Relaxed structures: Pmmn Cu3Al(100) on I4/mcm Mo5Si3(110)

3 cells of Cu3Al(100) on 2 of Mo5Si3(110), with [010] along [001]; the film is strained by +1.0% and −4.0% in the plane and +0.7% along its normal. The learned potential PET-MAD placed the film on the substrate, for up to three pairs of terminations. DFT then relaxed up to 6 Å on each side of the interface, with the rest of the substrate held and the rest of the film rigid, and the same atoms of each slab alone.

The interface (18 Al, 54 Cu, 40 Mo and 24 Si atoms), relaxed in r2SCAN+rVV10:
136
Lattice="4.892 0 0 0 13.6239 0 0 0 38.4" pbc="T T F"
Si 3.665 0.004 6.645
Si 1.219 6.816 6.645
Si 1.218 0.002 6.652
Si 3.664 6.814 6.652
Mo 2.448 2.065 7.68
Si 0.001 3.407 7.667
Mo 2.444 4.755 7.679
Mo 0.002 8.877 7.68
Si 2.447 10.219 7.667
Mo 4.89 11.567 7.679
Mo 4.889 1.036 8.657
Mo 0.001 5.777 8.659
Mo 2.443 7.848 8.657
Mo 2.447 12.589 8.659
Si 2.442 1.108 10.04
Si 2.448 5.706 10.04
Si 4.888 7.92 10.04
Si 0.002 12.518 10.04
Mo 1.218 3.407 10.053
Mo 3.669 3.405 10.054
Mo 1.223 10.217 10.054
Mo 3.664 10.219 10.053
Mo 0 1.003 11.405
Mo 0.001 5.81 11.405
Mo 2.446 7.815 11.405
Mo 2.447 12.622 11.405
Si 0 3.406 12.313
Si 2.446 10.218 12.313
Mo 2.446 2.048 12.438
Mo 2.446 4.764 12.438
Mo 0 8.86 12.438
Mo 0 11.576 12.438
Si 1.223 0 13.44
Si 3.669 0 13.44
Si 1.223 6.812 13.44
Si 3.669 6.812 13.44
Mo 4.887 2.039 14.44
Mo 0.002 4.763 14.443
Mo 2.443 11.57 14.432
Si 2.443 3.421 14.541
Mo 2.453 8.851 14.451
Si 0.003 10.23 14.545
Mo 2.436 1.033 15.504
Mo 2.454 5.832 15.516
Mo 0.011 7.843 15.509
Mo 4.88 12.647 15.505
Mo 1.226 3.425 16.804
Mo 3.645 3.426 16.808
Si 0.006 5.744 16.777
Mo 1.215 10.236 16.811
Mo 3.691 10.237 16.819
Si 2.43 12.542 16.758
Si 4.878 1.15 16.856
Si 2.462 7.952 16.867
Mo 2.462 5.838 18.239
Mo 4.868 12.668 18.22
Mo 2.423 0.964 18.266
Mo 0.036 7.809 18.292
Mo 4.888 4.754 19.004
Mo 2.469 11.573 18.994
Si 2.4 3.408 19.129
Si 0.063 10.29 19.143
Mo 4.85 2.077 19.201
Mo 2.491 8.898 19.202
Cu 3.734 6.589 20.559
Cu 3.59 13.388 20.61
Cu 1.315 6.454 20.682
Al 1.131 13.277 20.701
Cu 2.341 1.874 20.963
Cu 3.342 4.233 21.144
Al 0.09 8.585 21.065
Cu 1.392 10.72 21.233
Cu 3.811 10.886 21.17
Al 0.887 3.965 21.352
Cu 4.777 1.667 21.631
Cu 2.523 8.505 21.638
Cu 1.676 0.587 23.138
Cu 0.352 11.954 23.101
Al 3.142 2.806 23.241
Cu 2.026 5.096 23.231
Cu 0.806 7.344 23.19
Al 2.79 11.952 23.221
Cu 4.49 5.093 23.258
Cu 4.17 9.618 23.266
Al 3.267 7.223 23.409
Cu 4.089 0.454 23.456
Cu 0.704 2.861 23.528
Cu 1.682 9.726 23.469
Cu 1.941 1.887 25.404
Cu 3.14 4.188 25.375
Cu 4.328 6.437 25.444
Cu 1.877 6.461 25.401
Al 0.551 8.716 25.42
Cu 3.012 8.749 25.415
Cu 4.247 11.002 25.357
Al 0.642 13.263 25.362
Cu 4.357 1.92 25.453
Al 0.699 4.237 25.484
Cu 1.803 11.028 25.47
Cu 3.064 13.253 25.465
Cu 1.872 0.514 27.522
Cu 4.322 0.516 27.523
Cu 0.65 2.777 27.523
Al 3.096 2.775 27.522
Cu 1.872 5.055 27.522
Cu 4.322 5.057 27.523
Cu 0.65 7.319 27.523
Al 3.096 7.316 27.522
Cu 1.872 9.596 27.522
Cu 4.322 9.598 27.523
Cu 0.65 11.86 27.523
Al 3.096 11.857 27.522
Cu 1.876 1.943 29.607
Cu 4.309 1.941 29.608
Al 0.644 4.218 29.612
Cu 3.092 4.204 29.602
Cu 1.876 6.485 29.607
Cu 4.309 6.482 29.608
Cu 3.092 8.745 29.602
Al 0.644 8.76 29.612
Cu 1.876 11.026 29.607
Cu 4.309 11.023 29.608
Al 0.644 13.301 29.612
Cu 3.092 13.286 29.602
Cu 1.878 0.518 31.694
Cu 4.326 0.518 31.697
Cu 0.655 2.79 31.698
Cu 1.878 5.06 31.694
Cu 4.326 5.059 31.697
Cu 0.655 7.331 31.698
Cu 1.878 9.601 31.694
Cu 4.326 9.601 31.697
Cu 0.655 11.872 31.698
Al 3.101 2.794 31.808
Al 3.101 7.335 31.808
Al 3.101 11.876 31.808

The strained slab of Pmmn Cu3Al(100) alone (18 Al and 54 Cu atoms), relaxed in r2SCAN+rVV10:
72
Lattice="4.892 0 0 0 13.6239 0 0 0 24" pbc="T T F"
Al 0.635 4.196 6.662
Al 0.634 8.736 6.662
Al 0.633 13.278 6.662
Cu 1.86 1.935 6.778
Cu 4.301 1.936 6.779
Cu 3.081 4.209 6.767
Cu 1.86 6.476 6.778
Cu 4.302 6.477 6.779
Cu 3.08 8.751 6.767
Cu 1.858 11.018 6.779
Cu 4.3 11.018 6.779
Cu 3.079 13.291 6.767
Cu 1.846 0.541 8.857
Cu 4.308 0.542 8.858
Cu 0.631 2.82 8.878
Al 3.077 2.807 8.855
Cu 1.847 5.083 8.857
Cu 4.309 5.083 8.857
Al 3.079 7.348 8.855
Cu 0.633 7.361 8.879
Cu 1.847 9.624 8.857
Cu 4.31 9.624 8.857
Cu 0.632 11.902 8.878
Al 3.078 11.889 8.855
Cu 3.078 4.221 10.946
Cu 3.078 8.762 10.946
Cu 3.077 13.304 10.946
Cu 1.86 1.94 10.951
Cu 4.294 1.941 10.951
Al 0.631 4.218 10.958
Cu 1.861 6.481 10.951
Cu 4.295 6.482 10.951
Al 0.632 8.759 10.959
Cu 1.86 11.023 10.951
Cu 4.294 11.023 10.951
Al 0.63 13.3 10.959
Cu 1.852 0.524 13.043
Cu 4.302 0.526 13.045
Cu 0.63 2.788 13.044
Al 3.076 2.785 13.043
Cu 1.852 5.066 13.043
Cu 4.302 5.068 13.045
Cu 0.63 7.329 13.044
Al 3.076 7.327 13.043
Cu 1.852 9.607 13.043
Cu 4.302 9.609 13.045
Cu 0.63 11.871 13.044
Al 3.076 11.868 13.043
Cu 1.856 1.954 15.128
Cu 4.289 1.951 15.13
Al 0.624 4.229 15.133
Cu 3.072 4.214 15.123
Cu 1.856 6.495 15.128
Cu 4.289 6.492 15.13
Al 0.624 8.77 15.133
Cu 3.072 8.755 15.123
Cu 1.856 11.036 15.128
Cu 4.289 11.034 15.13
Al 0.624 13.311 15.133
Cu 3.072 13.297 15.123
Cu 1.858 0.529 17.215
Cu 4.306 0.529 17.218
Cu 0.635 2.8 17.219
Cu 1.858 5.07 17.215
Cu 4.306 5.07 17.218
Cu 0.635 7.341 17.219
Cu 1.858 9.611 17.215
Cu 4.306 9.611 17.218
Cu 0.635 11.883 17.219
Al 3.081 2.804 17.329
Al 3.081 7.345 17.329
Al 3.081 11.887 17.329

The interface (18 Al, 54 Cu, 40 Mo and 24 Si atoms), relaxed in r2SCAN+rVV10:
136
Lattice="4.892 0 0 0 13.6239 0 0 0 38.4" pbc="T T F"
Si 3.665 0 6.558
Si 1.219 6.812 6.558
Si 0.009 3.402 7.445
Si 2.455 10.214 7.445
Mo 2.473 2.051 7.507
Mo 2.422 4.764 7.51
Mo 0.027 8.863 7.507
Mo 4.868 11.575 7.51
Mo 0.1 1.019 8.422
Mo 4.795 5.789 8.427
Mo 2.546 7.831 8.422
Mo 2.349 12.601 8.427
Si 2.474 1.111 9.819
Mo 1.213 3.414 9.814
Mo 3.679 3.398 9.81
Si 2.417 5.704 9.819
Si 0.029 7.923 9.819
Mo 1.234 10.21 9.81
Mo 3.659 10.226 9.814
Si 4.863 12.516 9.819
Mo 4.891 1.002 11.16
Mo 0.001 5.812 11.16
Mo 2.445 7.814 11.16
Mo 2.447 12.624 11.16
Si 0 3.406 12.076
Si 2.446 10.218 12.076
Mo 2.446 2.048 12.201
Mo 2.446 4.764 12.201
Mo 0 8.86 12.201
Mo 0 11.576 12.201
Si 1.223 0 13.204
Si 3.669 0 13.204
Si 1.223 6.812 13.204
Si 3.669 6.812 13.204
Mo 0 2.048 14.206
Mo 0 4.764 14.206
Mo 2.446 8.86 14.206
Mo 2.446 11.576 14.206
Si 2.444 3.403 14.331
Si 4.891 10.22 14.336
Mo 2.452 0.997 15.244
Mo 2.44 5.811 15.236
Mo 4.891 7.806 15.239
Mo 0.001 12.633 15.248
Si 0.024 1.119 16.62
Mo 1.221 3.406 16.607
Mo 3.656 3.397 16.602
Si 4.858 5.685 16.61
Si 2.461 7.936 16.596
Mo 1.214 10.218 16.612
Mo 3.682 10.225 16.618
Si 2.433 12.505 16.614
Mo 2.49 1.058 17.92
Mo 2.381 5.753 17.894
Mo 0.044 7.872 17.912
Mo 4.853 12.562 17.937
Mo 4.837 2.078 18.988
Si 2.444 3.412 19.006
Mo 0.033 4.724 18.975
Mo 2.427 8.892 18.951
Si 0.006 10.209 19.039
Mo 2.468 11.535 18.974
Si 3.64 6.782 19.705
Si 1.27 0.02 19.769
Al 0.706 7.828 20.792
Al 4.24 12.55 20.822
Cu 2.072 5.591 20.924
Cu 2.708 1.28 21.047
Cu 3.549 3.471 21.14
Cu 3.641 10.204 21.133
Cu 1.24 10.193 21.172
Al 1.033 3.453 21.305
Cu 0.214 1.161 21.533
Cu 4.562 5.68 21.548
Cu 3.044 7.91 21.561
Cu 1.946 12.482 21.61
Cu 0.083 9.066 23.067
Cu 1.432 6.823 23.193
Cu 3.886 11.445 23.235
Al 2.838 4.626 23.286
Al 3.041 0.176 23.356
Cu 1.72 2.295 23.368
Cu 4.179 2.376 23.41
Cu 0.399 4.555 23.547
Al 2.553 9.137 23.532
Cu 1.387 11.232 23.535
Cu 0.587 13.556 23.534
Cu 3.896 6.862 23.577
Al 0.409 7.788 25.444
Cu 4.018 10.038 25.425
Cu 2.766 12.298 25.423
Cu 4.096 0.946 25.51
Cu 1.669 0.958 25.531
Cu 2.899 3.222 25.45
Cu 1.68 5.532 25.463
Al 0.457 3.191 25.576
Cu 4.104 5.475 25.566
Cu 2.839 7.752 25.596
Cu 1.579 10.016 25.617
Al 0.31 12.26 25.58
Cu 0.402 0.088 27.625
Al 2.847 0.091 27.624
Cu 4.073 2.35 27.626
Cu 1.624 2.352 27.625
Cu 0.402 4.629 27.625
Al 2.847 4.632 27.624
Cu 1.624 6.893 27.625
Cu 4.073 6.891 27.626
Cu 0.402 9.171 27.625
Al 2.847 9.173 27.624
Cu 1.624 11.434 27.625
Cu 4.073 11.432 27.626
Cu 1.628 0.922 29.71
Cu 4.06 0.925 29.711
Al 0.396 3.188 29.714
Cu 2.843 3.203 29.704
Cu 1.628 5.463 29.71
Cu 4.06 5.466 29.711
Al 0.396 7.73 29.714
Cu 2.843 7.744 29.704
Cu 1.628 10.005 29.71
Cu 4.06 10.007 29.711
Al 0.396 12.271 29.714
Cu 2.843 12.286 29.704
Cu 0.406 0.076 31.8
Cu 1.629 2.347 31.797
Cu 4.078 2.347 31.799
Cu 0.406 4.617 31.8
Cu 1.629 6.888 31.797
Cu 4.078 6.889 31.799
Cu 0.406 9.158 31.8
Cu 1.629 11.43 31.797
Cu 4.078 11.43 31.799
Al 2.852 0.072 31.91
Al 2.852 4.613 31.91
Al 2.852 9.154 31.91

The interface (18 Al, 54 Cu, 40 Mo and 24 Si atoms), relaxed in r2SCAN+rVV10:
136
Lattice="4.892 0 0 0 13.6239 0 0 0 38.4" pbc="T T F"
Si 0.003 3.407 6.858
Si 2.449 10.219 6.858
Mo 2.447 2.183 7.064
Mo 2.45 4.646 7.065
Mo 0.001 8.995 7.064
Mo 0.004 11.458 7.065
Mo 0.003 1.058 7.922
Mo 0.003 5.76 7.923
Mo 2.449 7.87 7.922
Mo 2.449 12.572 7.923
Si 2.443 1.102 9.274
Mo 1.21 3.409 9.27
Mo 3.682 3.406 9.27
Si 2.446 5.714 9.276
Si 4.889 7.914 9.274
Mo 1.236 10.218 9.27
Mo 3.656 10.221 9.27
Si 0 12.526 9.276
Mo 0.001 1.009 10.609
Mo 0.002 5.806 10.608
Mo 2.447 7.821 10.609
Mo 2.448 12.618 10.608
Si 4.891 3.407 11.561
Si 2.445 10.219 11.561
Mo 2.447 2.051 11.651
Mo 2.448 4.763 11.652
Mo 0.001 8.863 11.651
Mo 0.002 11.575 11.652
Si 1.223 0 12.658
Si 3.669 0 12.658
Si 1.223 6.812 12.658
Si 3.669 6.812 12.658
Mo 0 2.048 13.66
Mo 0 4.764 13.66
Mo 2.446 8.86 13.66
Mo 2.446 11.576 13.66
Si 2.446 3.406 13.785
Si 0 10.218 13.785
Mo 2.445 0.999 14.693
Mo 2.444 5.806 14.695
Mo 0 7.8 14.673
Mo 0.004 12.628 14.687
Si 4.885 1.132 16.049
Si 2.449 7.947 16.025
Si 2.45 12.493 16.043
Mo 1.229 3.403 16.101
Mo 3.652 3.402 16.099
Si 4.885 5.662 16.069
Mo 1.216 10.221 16.056
Mo 3.682 10.226 16.058
Mo 0.004 7.865 17.301
Mo 2.435 1.031 17.369
Mo 2.436 5.801 17.374
Mo 0.004 12.585 17.36
Mo 2.468 8.941 18.394
Mo 2.446 11.538 18.431
Mo 4.871 2.052 18.463
Si 2.426 3.39 18.513
Mo 4.875 4.739 18.533
Si 0.023 10.222 18.46
Si 1.185 6.992 19.334
Si 3.72 6.965 19.326
Si 1.221 13.605 19.365
Si 3.645 13.595 19.357
Cu 2.394 5.248 20.192
Cu 1.232 10.121 20.631
Cu 1.119 3.285 20.709
Cu 3.609 3.293 20.756
Al 3.648 10.108 20.876
Cu 0.029 12.283 20.961
Cu 2.326 1.173 21.149
Cu 2.515 7.868 21.092
Cu 2.473 12.324 21.077
Al 4.774 1.215 21.23
Al 4.813 5.47 21.175
Cu 0.09 7.953 21.232
Al 2.149 4.399 22.81
Cu 0.522 11.148 23.037
Cu 3.304 2.153 23.133
Cu 3.348 6.605 23.077
Al 1.742 8.95 23.121
Cu 4.099 13.396 23.117
Cu 0.869 2.194 23.159
Cu 4.57 4.343 23.246
Cu 0.884 6.619 23.168
Cu 4.167 8.944 23.204
Cu 2.97 11.171 23.162
Al 1.657 13.437 23.194
Cu 2.002 1.22 25.233
Al 4.449 1.197 25.219
Cu 3.195 3.479 25.21
Cu 1.948 5.705 25.167
Cu 0.599 8.02 25.23
Cu 3.028 7.987 25.231
Cu 1.84 10.289 25.228
Cu 0.629 12.526 25.231
Cu 0.767 3.459 25.267
Al 4.385 5.763 25.271
Al 4.286 10.31 25.251
Cu 3.068 12.563 25.259
Cu 0.675 2.067 27.333
Cu 3.124 2.069 27.335
Al 1.898 4.328 27.333
Cu 4.345 4.331 27.334
Cu 0.675 6.608 27.333
Cu 3.124 6.611 27.335
Al 1.898 8.869 27.333
Cu 4.345 8.872 27.334
Cu 0.675 11.15 27.333
Cu 3.124 11.152 27.335
Al 1.898 13.411 27.333
Cu 4.345 13.413 27.334
Cu 1.895 1.216 29.413
Al 4.339 1.23 29.423
Cu 0.679 3.497 29.419
Cu 3.112 3.494 29.42
Cu 1.895 5.757 29.413
Al 4.339 5.772 29.423
Cu 0.679 8.038 29.419
Cu 3.112 8.035 29.42
Cu 1.895 10.298 29.413
Al 4.339 10.313 29.423
Cu 0.679 12.579 29.419
Cu 3.112 12.577 29.42
Cu 0.681 2.072 31.505
Cu 3.129 2.071 31.508
Cu 4.349 4.343 31.509
Cu 0.681 6.613 31.505
Cu 3.129 6.613 31.508
Cu 4.349 8.884 31.509
Cu 0.681 11.154 31.505
Cu 3.129 11.154 31.508
Cu 4.349 13.426 31.509
Al 1.903 4.347 31.619
Al 1.903 8.888 31.619
Al 1.903 13.43 31.619
